Relaxed point defects in Zr3O3N2 (Cmcm)

Each is one defect in a periodic cell, named by the atoms that it adds and removes. Nearby atoms may have rearranged, and its site needn't be the most stable one. Unless it was free, the lattice is the bulk crystal's, which may come from another functional.

Ni in place of one Zr atom (N20NiO30Zr29, charge +2), loosely relaxed in r2SCAN:
80
Lattice="0 -10.6426 0 0 0 10.6463 -10.1207 -5.3213 0" pbc="T T T"
Zr -4.065 -12.163 0.616
Zr -8.099 -12.138 0.577
Zr -10.091 -6.85 0.586
Zr -6.058 -6.838 0.626
Zr -2.005 -6.806 0.651
N -10.118 -12.779 0.803
N -8.066 -7.449 0.84
N -2.026 -2.098 0.827
N -6.096 -12.787 0.856
N -4.01 -7.455 0.906
O -0.001 -10.146 1.14
O -8.086 -10.167 1.212
O -6.068 -4.847 1.238
O -1.982 -4.82 1.229
O -4.042 -10.164 1.25
Zr -10.084 -14.057 2.508
Zr -8.127 -8.63 2.648
O -10.112 -7.953 2.618
Zr -6.047 -3.294 2.633
Zr -1.997 -3.236 2.628
O -8.158 -13.209 2.741
Zr -4.079 -8.632 2.657
O -6.062 -7.978 2.688
O -4.049 -2.609 2.663
O -1.908 -7.88 2.796
O -9.959 -15.594 3.842
O -2.091 -4.836 4.04
O -8.231 -10.217 4.08
O -4.035 -10.153 4.128
O -6.07 -4.843 4.102
N -6.019 -12.747 4.482
N -8.104 -7.495 4.487
N -4.084 -7.445 4.533
N -2.003 -2.154 4.5
Zr -2.251 -6.716 4.609
Zr -7.897 -12.188 4.699
Zr -3.985 -12.155 4.717
Zr -6.158 -6.82 4.695
Zr -10.108 -6.808 4.771
Ni -9.52 -14.474 5.295
N -0.931 -8.385 5.456
Zr -8.151 -9.149 5.933
Zr -4.207 -9.141 5.992
Zr -6.04 -3.815 5.986
Zr -2.014 -3.779 5.965
N -8.057 -13.79 6.124
N -1.878 -8.695 6.152
N -6.104 -8.532 6.158
N -4.039 -3.164 6.165
N -0.01 -3.232 6.18
O -8.003 -11.117 6.533
O -10.055 -5.831 6.514
O -6.087 -5.797 6.549
O -2.037 -5.849 6.474
O -4.064 -11.095 6.571
O -4.003 -8.027 7.887
Zr -10.105 -7.281 7.937
O -6.068 -13.363 7.974
Zr -8.137 -12.657 7.965
Zr -4.056 -12.666 8.002
O -8.082 -8.001 7.985
Zr -6.08 -7.339 8.004
O -2.025 -2.688 7.98
O -0.037 -7.749 8.148
Zr -1.999 -7.23 8.108
O -8.062 -11.087 9.4
O -4.06 -11.088 9.426
O -6.045 -5.783 9.418
O -2.073 -5.742 9.432
O -0.01 -0.437 9.4
N -8.09 -13.814 9.783
N -10.105 -8.47 9.818
N -6.035 -8.474 9.806
N -2.054 -8.45 9.816
N -4.054 -3.153 9.819
Zr 0 -9.077 9.903
Zr -8.089 -9.097 10.009
Zr -4.039 -9.119 10.044
Zr -6.081 -3.789 10.012
Zr -2.008 -3.727 10.035

Ni in place of one Zr atom (N20NiO30Zr29, charge +4), loosely relaxed in r2SCAN:
80
Lattice="0 -10.6426 0 0 0 10.6463 -10.1207 -5.3213 0" pbc="T T T"
Zr -4.089 -12.155 0.621
Zr -8.113 -12.125 0.586
Zr -10.098 -6.855 0.565
Zr -6.051 -6.824 0.624
Zr -2.017 -6.802 0.662
N -8.07 -7.45 0.82
N -0.002 -7.475 0.829
N -2.035 -2.094 0.81
N -6.128 -12.779 0.879
N -4.008 -7.448 0.911
O -8.101 -10.155 1.193
O -4.045 -10.158 1.245
O -0.011 -10.176 1.164
O -6.091 -4.839 1.242
O -1.974 -4.813 1.211
Zr -10.105 -14.084 2.488
Zr -8.107 -8.625 2.619
O -10.118 -7.931 2.616
Zr -6.065 -3.294 2.644
Zr -2.031 -3.241 2.598
Zr -4.085 -8.64 2.651
O -6.057 -7.963 2.682
O -4.066 -2.6 2.654
O -1.901 -7.901 2.815
O -8.222 -13.229 2.856
O -9.94 -15.547 3.987
O -2.15 -4.833 4.022
O -8.184 -10.207 4.074
O -4.034 -10.149 4.128
O -6.043 -4.833 4.108
N -6.017 -12.73 4.501
N -8.099 -7.499 4.464
N -2.014 -2.178 4.479
N -4.068 -7.444 4.553
Zr -2.25 -6.7 4.566
Zr -7.866 -12.122 4.714
Zr -3.979 -12.145 4.705
Zr -10.119 -6.89 4.662
Zr -6.154 -6.811 4.678
N -0.828 -8.51 5.481
Ni -9.373 -14.883 5.647
Zr -8.15 -9.116 5.943
Zr -4.25 -9.151 5.996
Zr -5.985 -3.821 5.989
Zr -2.019 -3.78 5.956
N -8.084 -13.781 6.096
N -1.809 -8.772 6.075
N -6.12 -8.517 6.152
N -4.027 -3.165 6.164
N -0.021 -3.168 6.158
O -1.968 -5.89 6.435
O -10.021 -5.777 6.43
O -8.029 -11.089 6.542
O -6.112 -5.786 6.543
O -4.053 -11.093 6.567
O -3.978 -8.012 7.844
O -6.09 -13.367 7.952
Zr -4.069 -12.65 8.009
Zr -8.143 -12.613 7.996
O -8.085 -7.975 7.969
Zr -10.115 -7.28 7.963
Zr -6.073 -7.315 8.004
O -2.034 -2.673 7.973
O -0.043 -7.755 8.139
Zr -2 -7.189 8.13
O -8.078 -11.082 9.399
O -4.081 -11.082 9.425
O -6.042 -5.769 9.418
O -2.085 -5.727 9.436
O -0.015 -0.42 9.374
N -8.106 -13.794 9.781
N -6.028 -8.464 9.791
N -10.109 -8.45 9.765
N -2.051 -8.432 9.816
N -4.076 -3.143 9.821
Zr -0.007 -9.065 9.905
Zr -8.074 -9.078 9.993
Zr -4.034 -9.117 10.043
Zr -6.1 -3.783 10.017
Zr -2.036 -3.708 10.019

Ni in place of one Zr atom (N20NiO30Zr29, charge -4), loosely relaxed in r2SCAN:
80
Lattice="0 -10.6426 0 0 0 10.6463 -10.1207 -5.3213 0" pbc="T T T"
Zr -4.036 -12.182 0.59
Zr -6.096 -6.86 0.592
Zr -0.005 -1.513 0.607
Zr -8.128 -12.203 0.732
Zr -2.013 -6.877 0.72
N -6.011 -12.818 0.795
N -8.106 -7.493 0.827
N -4.119 -7.498 0.795
N -0.009 -7.411 0.807
N -2.025 -2.171 0.83
O -10.112 -15.602 1.154
O -7.977 -10.175 1.229
O -4.069 -10.2 1.224
O -6.059 -4.878 1.223
O -2.158 -4.852 1.227
O -7.856 -13.152 2.66
Zr -8.105 -8.621 2.66
Zr -4.095 -8.622 2.66
O -6.107 -7.902 2.659
O -2.264 -7.835 2.66
Ni -0.028 -7.178 2.661
Zr -6.029 -3.302 2.659
Zr -2.025 -3.3 2.66
O -0.004 -2.693 2.658
O -4.023 -2.586 2.659
O -7.975 -10.174 4.089
O -4.07 -10.2 4.096
O -6.058 -4.877 4.096
O -2.158 -4.852 4.093
O -0.004 -10.28 4.168
N -6.011 -12.818 4.524
N -8.105 -7.491 4.49
N -4.119 -7.497 4.523
N -0.009 -7.41 4.513
N -2.024 -2.17 4.49
Zr -8.128 -12.201 4.587
Zr -2.012 -6.878 4.6
Zr -4.036 -12.183 4.729
Zr -6.096 -6.86 4.728
Zr -0.005 -1.514 4.713
Zr -0.009 -9.125 5.784
Zr -8.105 -9.163 5.944
Zr -4.044 -9.107 5.932
Zr -6.093 -3.783 5.931
Zr -2.031 -3.839 5.944
N -8.097 -13.847 6.145
N -6.095 -8.526 6.192
N -2.042 -8.526 6.15
N -0.007 -3.255 6.177
N -4.04 -3.205 6.191
O -8.09 -11.129 6.549
O -2.051 -5.808 6.55
O -4.049 -11.118 6.565
O -6.094 -5.796 6.564
O -0.01 -0.502 6.593
O -6.082 -13.344 7.982
Zr -8.142 -12.693 7.982
Zr -4.051 -12.701 7.982
O -8.105 -8.029 7.983
O -4.056 -8.022 7.983
O -0.007 -7.962 7.981
Zr -6.081 -7.378 7.983
Zr -1.991 -7.375 7.983
O -2.03 -2.708 7.982
Zr -0.005 -2.052 7.982
O -8.089 -11.131 9.418
O -4.048 -11.119 9.4
O -6.094 -5.796 9.402
O -2.051 -5.808 9.416
O -0.019 -0.503 9.372
N -8.098 -13.847 9.818
N -6.094 -8.527 9.774
N -2.039 -8.526 9.816
N -0.006 -3.254 9.788
N -4.041 -3.204 9.774
Zr -8.104 -9.163 10.021
Zr -4.043 -9.108 10.033
Zr -6.094 -3.783 10.034
Zr -2.031 -3.839 10.022
Zr -0.006 -9.128 10.184

Ni in place of one Zr atom (N20NiO30Zr29, charge -3, atomic moments summing to 1 μB), loosely relaxed in r2SCAN:
80
Lattice="0 -10.6426 0 0 0 10.6463 -10.1207 -5.3213 0" pbc="T T T"
Zr -8.109 -12.202 0.608
Zr -4.045 -12.188 0.616
Zr -10.118 -6.851 0.619
Zr -6.073 -6.866 0.616
Zr -2.009 -6.88 0.608
N -6.063 -12.8 0.842
N -8.09 -7.47 0.845
N -4.055 -7.479 0.842
N 0.001 -7.476 0.813
N -2.026 -2.146 0.846
O -10.093 -15.506 1.131
O -8.089 -10.197 1.244
O -4.064 -10.198 1.234
O -6.043 -4.877 1.233
O -2.023 -4.876 1.243
O -8.074 -13.326 2.635
O -10.119 -8.031 2.623
O -2.045 -8.005 2.635
Zr -0.001 -8.659 2.703
Zr -8.117 -8.617 2.685
Zr -4.05 -8.621 2.674
O -6.079 -7.951 2.661
Zr -6.072 -3.299 2.674
Zr -2.005 -3.295 2.683
O -4.038 -2.631 2.66
O -0.016 -10.341 3.754
O -8.034 -10.176 4.096
O -4.037 -10.187 4.096
O -6.08 -4.866 4.095
O -2.079 -4.854 4.095
N -10.119 -12.617 4.299
N -6.06 -12.79 4.465
N -8.104 -7.453 4.49
N -4.057 -7.469 4.467
N -2.016 -2.134 4.491
Zr -8.134 -12.2 4.723
Zr -4.045 -12.179 4.72
Zr -6.073 -6.858 4.721
Zr -1.985 -6.877 4.722
Zr -10.119 -6.7 4.783
Zr -8.1 -9.12 5.929
Zr -3.987 -9.099 5.944
Zr -6.133 -3.778 5.943
Zr -2.02 -3.799 5.927
Ni -0.001 -8.309 6.063
N -8.105 -13.802 6.155
N -6.06 -8.497 6.166
N -2.014 -8.482 6.156
N -0.001 -3.289 6.186
N -4.061 -3.174 6.167
O -8.034 -11.091 6.568
O -4.048 -11.108 6.566
O -10.113 -5.893 6.588
O -6.069 -5.787 6.565
O -2.092 -5.771 6.566
Zr -8.124 -12.687 7.946
Zr -1.993 -7.368 7.946
Zr 0.001 -2.043 7.938
O -6.063 -13.359 7.997
Zr -4.046 -12.694 7.976
O -8.088 -8.038 7.994
O -4.057 -8.037 7.996
Zr -6.071 -7.373 7.976
O -2.032 -2.717 7.995
O -10.119 -13.173 8.185
O -8.064 -11.117 9.428
O -4.061 -11.12 9.417
O -6.07 -5.799 9.416
O -2.061 -5.796 9.427
O -0.016 -0.5 9.405
N -8.072 -13.851 9.811
N -10.12 -8.541 9.835
N -6.077 -8.511 9.809
N -2.047 -8.531 9.81
N -4.042 -3.189 9.811
Zr -10.119 -14.456 9.987
Zr -8.106 -9.136 10.043
Zr -4.048 -9.127 10.032
Zr -6.072 -3.805 10.031
Zr -2.013 -3.815 10.043

Ni in place of one Zr atom (N20NiO30Zr29, charge +1, atomic moments summing to 1 μB), loosely relaxed in r2SCAN:
80
Lattice="0 -10.6426 0 0 0 10.6463 -10.1207 -5.3213 0" pbc="T T T"
Zr -8.101 -12.153 0.58
Zr -4.056 -12.166 0.616
Zr -10.101 -6.853 0.589
Zr -6.073 -6.842 0.623
Zr -2.008 -6.819 0.648
N -10.117 -12.786 0.813
N -8.08 -7.455 0.838
N -2.027 -2.112 0.834
N -6.09 -12.788 0.854
N -4.023 -7.453 0.887
O -8.095 -10.177 1.211
O -4.053 -10.167 1.243
O -0.062 -10.148 1.151
O -6.072 -4.85 1.238
O -1.993 -4.832 1.231
Zr -10.109 -14.059 2.536
Zr -4.085 -8.62 2.648
O -10.114 -7.968 2.614
Zr -6.052 -3.292 2.635
Zr -1.996 -3.258 2.646
O -8.161 -13.209 2.736
Zr -8.131 -8.644 2.65
O -6.082 -7.992 2.661
O -4.046 -2.624 2.661
O -1.936 -7.888 2.779
O -9.821 -15.617 3.812
O -8.224 -10.229 4.082
O -3.988 -10.146 4.118
O -6.064 -4.841 4.1
O -2.03 -4.843 4.071
N -6.013 -12.74 4.469
N -8.105 -7.511 4.482
N -4.128 -7.437 4.479
N -1.993 -2.127 4.485
Zr -7.9 -12.209 4.707
Zr -3.982 -12.145 4.721
Zr -6.157 -6.827 4.697
Zr -2.259 -6.762 4.675
Zr -10.093 -6.793 4.767
Ni -9.525 -14.471 5.32
N -0.941 -8.333 5.462
Zr -8.139 -9.15 5.932
Zr -4.151 -9.108 5.965
Zr -6.027 -3.813 5.976
Zr -2.005 -3.771 5.955
N -8.01 -13.794 6.134
N -1.984 -8.56 6.137
N -6.095 -8.519 6.161
N -0.001 -3.227 6.182
N -4.025 -3.149 6.161
O -8.006 -11.121 6.538
O -10.043 -5.824 6.515
O -2.082 -5.788 6.526
O -4.087 -11.084 6.561
O -6.087 -5.796 6.55
O -4.024 -8.021 7.927
Zr -10.104 -7.282 7.936
O -6.054 -13.359 7.985
Zr -8.131 -12.674 7.958
Zr -4.049 -12.655 7.992
O -8.087 -8.012 7.986
Zr -6.079 -7.348 7.994
O -2.019 -2.67 7.985
Zr -2.004 -7.253 8.079
O -0.034 -7.759 8.153
O -8.065 -11.096 9.403
O -4.051 -11.09 9.424
O -10.117 -5.759 9.406
O -6.052 -5.784 9.416
O -2.06 -5.754 9.435
N -8.088 -13.825 9.786
N -10.111 -8.475 9.814
N -6.05 -8.479 9.809
N -2.055 -8.457 9.816
N -4.049 -3.155 9.815
Zr -0.007 -9.076 9.915
Zr -8.097 -9.106 10.008
Zr -4.044 -9.116 10.033
Zr -6.076 -3.79 10.009
Zr -2.011 -3.741 10.033

Ni in place of one Zr atom (N20NiO30Zr29, charge +3, atomic moments summing to 1.1 μB), loosely relaxed in r2SCAN:
80
Lattice="0 -10.6426 0 0 0 10.6463 -10.1207 -5.3213 0" pbc="T T T"
Zr -4.078 -12.159 0.618
Zr -8.116 -12.129 0.576
Zr -10.094 -6.856 0.564
Zr -6.055 -6.827 0.626
Zr -2 -6.809 0.658
N -10.116 -12.796 0.816
N -8.068 -7.446 0.826
N -2.032 -2.098 0.815
N -6.119 -12.78 0.868
N -4.005 -7.45 0.91
O -0.029 -10.166 1.136
O -8.09 -10.158 1.201
O -4.05 -10.159 1.249
O -6.083 -4.839 1.239
O -1.967 -4.82 1.216
Zr -10.095 -14.106 2.505
Zr -8.116 -8.626 2.63
O -10.114 -7.937 2.615
Zr -6.059 -3.29 2.637
Zr -2.015 -3.244 2.604
Zr -4.086 -8.634 2.651
O -6.058 -7.968 2.685
O -4.055 -2.61 2.65
O -8.204 -13.223 2.83
O -1.896 -7.901 2.807
O -9.858 -15.576 3.897
O -2.127 -4.846 4.025
O -8.226 -10.199 4.077
O -4.026 -10.143 4.132
O -6.047 -4.83 4.104
N -5.994 -12.723 4.478
N -8.1 -7.492 4.47
N -4.073 -7.434 4.543
N -2.003 -2.171 4.478
Zr -2.245 -6.719 4.581
Zr -7.846 -12.138 4.707
Zr -3.97 -12.145 4.709
Zr -10.111 -6.844 4.687
Zr -6.159 -6.805 4.686
N -0.924 -8.563 5.482
Ni -9.483 -14.776 5.679
Zr -8.156 -9.124 5.933
Zr -4.247 -9.144 5.996
Zr -6.011 -3.804 5.978
Zr -2.013 -3.784 5.952
N -8.05 -13.745 6.087
N -1.892 -8.725 6.159
N -6.12 -8.509 6.153
N -4.026 -3.161 6.159
N -0.017 -3.192 6.16
O -1.977 -5.881 6.446
O -7.984 -11.086 6.542
O -10.081 -5.795 6.466
O -6.111 -5.779 6.544
O -4.057 -11.089 6.569
O -4.002 -8.005 7.869
Zr -10.116 -7.28 7.942
O -6.072 -13.36 7.962
Zr -4.058 -12.657 8.003
Zr -8.134 -12.631 7.97
O -8.089 -7.98 7.975
Zr -6.081 -7.316 8.004
O -2.028 -2.686 7.972
O -0.041 -7.76 8.127
Zr -2.005 -7.206 8.125
O -8.085 -11.082 9.4
O -4.068 -11.083 9.425
O -6.043 -5.771 9.419
O -2.077 -5.733 9.437
O -0.002 -0.425 9.376
N -8.097 -13.801 9.773
N -10.108 -8.459 9.784
N -6.034 -8.464 9.797
N -2.054 -8.442 9.813
N -4.063 -3.145 9.82
Zr -0.002 -9.066 9.901
Zr -8.085 -9.086 9.996
Zr -4.04 -9.116 10.045
Zr -6.092 -3.781 10.012
Zr -2.018 -3.717 10.023

Ni in place of one Zr atom (N20NiO30Zr29, charge -2), loosely relaxed in r2SCAN:
80
Lattice="0 -10.6426 0 0 0 10.6463 -10.1207 -5.3213 0" pbc="T T T"
Zr -8.118 -12.193 0.618
Zr -4.052 -12.184 0.614
Zr -10.117 -6.858 0.622
Zr -6.065 -6.862 0.614
Zr -2.001 -6.869 0.617
N -6.07 -12.797 0.844
N -8.083 -7.47 0.842
N -4.048 -7.476 0.843
N -0.001 -7.48 0.82
N -2.032 -2.144 0.845
O -10.057 -15.505 1.124
O -8.074 -10.192 1.238
O -4.047 -10.192 1.235
O -6.058 -4.87 1.234
O -2.039 -4.868 1.237
O -8.091 -13.293 2.644
O -10.119 -8.034 2.618
O -2.028 -7.968 2.643
Zr -0.003 -8.698 2.692
Zr -8.116 -8.613 2.678
Zr -4.043 -8.618 2.669
O -6.066 -7.951 2.67
Zr -6.079 -3.296 2.669
Zr -2.005 -3.291 2.679
O -4.05 -2.63 2.669
O -0.061 -10.385 3.712
O -8.1 -10.182 4.09
O -4.031 -10.18 4.101
O -6.088 -4.858 4.1
O -2.009 -4.862 4.089
N -10.119 -12.807 4.434
N -6.08 -12.789 4.479
N -8.095 -7.458 4.492
N -4.037 -7.468 4.48
N -2.025 -2.144 4.496
Zr -8.115 -12.19 4.714
Zr -4.043 -12.178 4.718
Zr -6.074 -6.854 4.718
Zr -2.004 -6.867 4.714
Zr 0 -1.391 4.781
Zr -8.103 -9.117 5.934
Zr -3.972 -9.096 5.947
Zr -6.148 -3.773 5.947
Zr -2.018 -3.798 5.933
Ni 0 -8.312 6.136
N -8.167 -13.779 6.152
N -6.04 -8.505 6.16
N -1.952 -8.459 6.153
N -0.001 -3.286 6.188
N -4.082 -3.184 6.162
O -8.025 -11.089 6.563
O -4.027 -11.104 6.563
O -10.104 -5.884 6.575
O -6.086 -5.781 6.561
O -2.104 -5.771 6.563
Zr 0.001 -2.028 7.936
O -6.084 -13.35 7.976
Zr -8.108 -12.669 7.972
Zr -4.047 -12.689 7.972
O -8.083 -8.026 7.986
O -4.035 -8.03 7.976
Zr -6.069 -7.368 7.972
Zr -2.008 -7.351 7.973
O -2.037 -2.708 7.985
O -10.119 -13.293 8.085
O -8.105 -11.111 9.422
O -4.07 -11.117 9.417
O -6.062 -5.795 9.416
O -2.02 -5.789 9.422
O -0.032 -0.496 9.406
N -8.079 -13.834 9.806
N -10.118 -8.529 9.834
N -6.067 -8.507 9.801
N -2.038 -8.516 9.808
N -4.051 -3.185 9.803
Zr -10.116 -14.463 9.985
Zr -8.104 -9.125 10.039
Zr -4.042 -9.125 10.035
Zr -6.077 -3.803 10.035
Zr -2.014 -3.802 10.039

Ni in place of one Zr atom (N20NiO30Zr29, charge -1, atomic moments summing to 2.7 μB), loosely relaxed in r2SCAN:
80
Lattice="0 -10.6426 0 0 0 10.6463 -10.1207 -5.3213 0" pbc="T T T"
Zr -8.086 -12.169 0.607
Zr -4.049 -12.177 0.61
Zr -6.069 -6.856 0.61
Zr -10.119 -6.84 0.618
Zr -2.031 -6.847 0.608
N -10.12 -12.765 0.828
N -6.063 -12.795 0.845
N -8.09 -7.462 0.843
N -4.054 -7.473 0.845
N -2.028 -2.14 0.843
O -10.115 -15.497 1.238
O -8.095 -10.173 1.234
O -4.046 -10.187 1.232
O -6.063 -4.866 1.231
O -2.016 -4.851 1.233
O -8.085 -13.276 2.645
Zr -0.001 -8.592 2.648
O -2.034 -7.953 2.646
Zr -8.11 -8.604 2.672
Zr -4.043 -8.624 2.669
O -10.119 -7.95 2.655
O -6.067 -7.954 2.675
Zr -6.079 -3.303 2.668
Zr -2.011 -3.281 2.672
O -4.051 -2.633 2.675
O -8.079 -10.174 4.096
O -4.03 -10.197 4.095
O 0.001 -10.136 4.08
O -6.082 -4.876 4.093
O -2.033 -4.85 4.095
N 0 -7.381 4.401
N -6.095 -12.811 4.501
N -8.094 -7.455 4.498
N -4.023 -7.488 4.503
N -2.024 -2.132 4.497
Zr -8.136 -12.179 4.709
Zr -4.06 -12.19 4.713
Zr -6.058 -6.869 4.714
Zr -1.984 -6.854 4.708
Zr -10.118 -6.783 4.776
Ni -0.004 -9.072 5.694
Zr -8.095 -9.118 5.939
Zr -3.986 -9.129 5.947
Zr -6.134 -3.808 5.946
Zr -2.024 -3.795 5.939
N -8.214 -13.86 6.148
N -1.904 -8.539 6.148
N -6.048 -8.533 6.16
N -4.072 -3.209 6.16
N 0 -3.189 6.17
O -8.097 -11.116 6.553
O -4.055 -11.125 6.554
O -6.072 -5.805 6.554
O -2.03 -5.793 6.553
O 0.001 -0.467 6.563
O -6.096 -13.372 7.955
Zr -8.147 -12.686 7.971
Zr -4.063 -12.696 7.973
O -8.088 -8.007 7.978
O -4.023 -8.049 7.955
Zr -6.053 -7.376 7.974
Zr -1.969 -7.362 7.972
Zr -10.118 -7.3 7.954
O -2.031 -2.684 7.978
O 0.001 -7.826 8.198
O -8.062 -11.105 9.417
O -4.069 -11.119 9.412
O -6.059 -5.799 9.411
O -2.063 -5.784 9.417
O -0.004 -0.453 9.433
N -8.077 -13.832 9.821
N -6.069 -8.505 9.8
N -2.042 -8.51 9.821
N -4.05 -3.183 9.8
N 0.001 -3.173 9.809
Zr -8.107 -9.116 10.026
Zr -4.042 -9.128 10.029
Zr 0.001 -9.098 10.016
Zr -6.077 -3.808 10.028
Zr -2.013 -3.794 10.026
